Relaxed point defects in Ag3InPbZn4As6O24 (C2)

Each is one defect in a periodic cell, named by the atoms that it adds and removes. Nearby atoms may have rearranged, and its site needn't be the most stable one. Unless it was free, the lattice is the bulk crystal's, which may come from another functional.

One Zn vacancy (Ag9As18In3O72Pb3Zn11, net moment 2 μB), relaxed in r2SCAN:
116
Lattice="9.4574 0 6.2061 -8.8071 -6.5688 6.2012 27.0716 0 -6.1963" pbc="T T T"
O 28.224 -0.041 -4.099
O 24.097 -2.212 -3.906
O 20.925 -1.628 -3.096
O 18.316 -1.609 -2.912
Zn 22.684 -2.013 -2.298
O 11.081 -0.057 -2.164
O 23.277 -0.077 -2.046
O 19.539 -3.684 -1.677
Ag 18.94 -0.051 -1.574
Ag 31.148 -0.016 -1.569
O 24.428 -2.886 -1.389
Zn 21.206 -4.596 -0.835
O 16.67 -4.32 -0.801
As 15.267 -1.46 -0.706
As 27.467 -1.496 -0.737
O 29.151 -1.342 -0.486
O 21.911 -2.468 -0.44
O 9.767 -2.444 -0.436
O 16.941 -1.354 -0.376
As 12.177 -3.882 -0.002
As 24.316 -3.895 0.009
In 18.24 -3.06 -0.037
Ag 12.155 -0.095 0.019
Ag 24.409 -0.247 0.161
O 26.778 -2.563 0.315
O 7.388 -1.362 0.429
O 19.545 -1.341 0.361
O 14.599 -2.452 0.494
O 31.729 -1.348 0.454
As 21.217 -1.467 0.717
As 9.069 -1.43 0.711
As 33.402 -1.449 0.748
O 15.88 -6.525 0.822
Zn 15.307 -4.572 0.822
O 19.848 -4.275 0.82
O 24.165 -2.846 1.329
O 12.096 -2.858 1.383
Ag 29.724 -0.055 1.549
Ag 5.392 0 1.53
Ag 17.513 -0.032 1.567
O 4.865 -3.674 1.687
O 17.027 -3.668 1.693
O 13.291 -0.043 2.172
As 20.053 -5.069 2.316
As 7.797 -5.047 2.347
O 21.348 -2.202 2.274
O 9.245 -2.149 2.284
Zn 1.667 -2.011 2.278
Zn 13.859 -1.991 2.325
O 2.279 -4.183 2.61
O 21.746 -5.139 2.666
O 26.842 -4.32 2.72
O 14.49 -4.201 2.681
O 9.498 -5.196 2.775
Pb 10.823 -3.453 3.084
Pb -1.347 -3.433 3.115
Pb 23.064 -3.39 3.097
As 4.734 -2.712 3.082
As 16.924 -2.743 3.113
As 29.055 -2.704 3.133
O 18.224 -1.662 3.079
O 3.423 -1.645 3.082
O 6.023 -1.611 3.052
O 15.612 -1.668 3.181
O -0.074 -5.181 3.538
O 12.121 -5.209 3.529
O 24.325 -5.182 3.482
O 19.356 -4.19 3.566
O 7.18 -4.048 3.566
O 0.255 -2.145 3.83
As 1.627 -5.093 3.866
As 13.813 -5.12 3.911
As 26.008 -5.121 3.893
O 12.446 -2.218 3.915
Zn 7.78 -2.009 3.895
Zn 19.98 -2.01 3.906
O 24.564 -2.208 3.985
O 8.307 -0.112 4.21
O 16.812 -3.691 4.523
O 4.611 -3.636 4.504
Ag 16.232 -0.025 4.67
O 21.714 -2.873 4.819
O 9.567 -2.846 4.816
Zn 6.296 -4.585 5.362
Zn 18.503 -4.626 5.396
O 1.816 -4.295 5.356
O 13.961 -4.298 5.399
O 17.897 -6.563 5.472
O 5.719 -6.524 5.505
As 12.585 -1.481 5.479
O 7.027 -2.451 5.79
O 14.254 -1.385 5.797
O 10.757 -4.968 6.061
O -4.062 -4.973 6.171
O -1.449 -4.96 6.184
O 8.121 -4.946 6.181
O 22.959 -4.916 6.152
As 9.437 -3.907 6.161
In 15.573 -3.075 6.207
In 3.36 -3.029 6.196
Ag 9.447 -0.098 6.244
O 20.302 -4.91 6.306
O 11.878 -2.503 6.619
O 0.981 -6.49 6.905
O 13.165 -6.541 6.949
Zn 12.593 -4.599 7.003
Zn 0.357 -4.482 7.021
O 4.941 -4.296 7.008
O 17.212 -4.228 7.049
O 9.367 -2.916 7.558
O 2.116 -3.582 7.881
O 16.502 -6.503 8.407
As 5.13 -5.074 8.515
O 6.827 -5.171 8.859
O 4.453 -4.143 9.734
O 3.023 -6.56 11.654
